Relaxed surfaces of ZrGaTe3 (R-3)

Miller indices refer to the conventional cell with roughly a = 7.0 Å, c = 21.3 Å. A slab's termination, or an adsorbate's site, needn't be the most stable one. Unless it was free, the lattice is the bulk crystal's, which may come from another functional.

A (0001) slab (4 Ga, 12 Te and 4 Zr atoms), relaxed in r2SCAN+rVV10:
20
Lattice="7.1872 0 0 -3.5936 6.2243 0 0 0 25.4852" pbc="T T F"
Te 2.562 0.003 7.492
Te 5.903 2.217 7.492
Te 2.315 4.004 7.492
Ga 0 0 8.116
Zr 3.594 2.075 9.306
Zr 0 4.15 9.289
Ga 0 0 10.507
Te 1.282 2.227 11.101
Te -2.306 4.001 11.101
Te 1.024 6.221 11.101
Te 2.306 0.149 14.385
Te 5.905 1.923 14.385
Te 2.569 4.153 14.385
Ga 0 4.15 14.978
Zr 0 0 16.196
Zr 3.594 2.075 16.179
Ga 0 4.15 17.369
Te 4.872 0.146 17.993
Te 1.284 1.932 17.993
Te 4.625 4.146 17.993
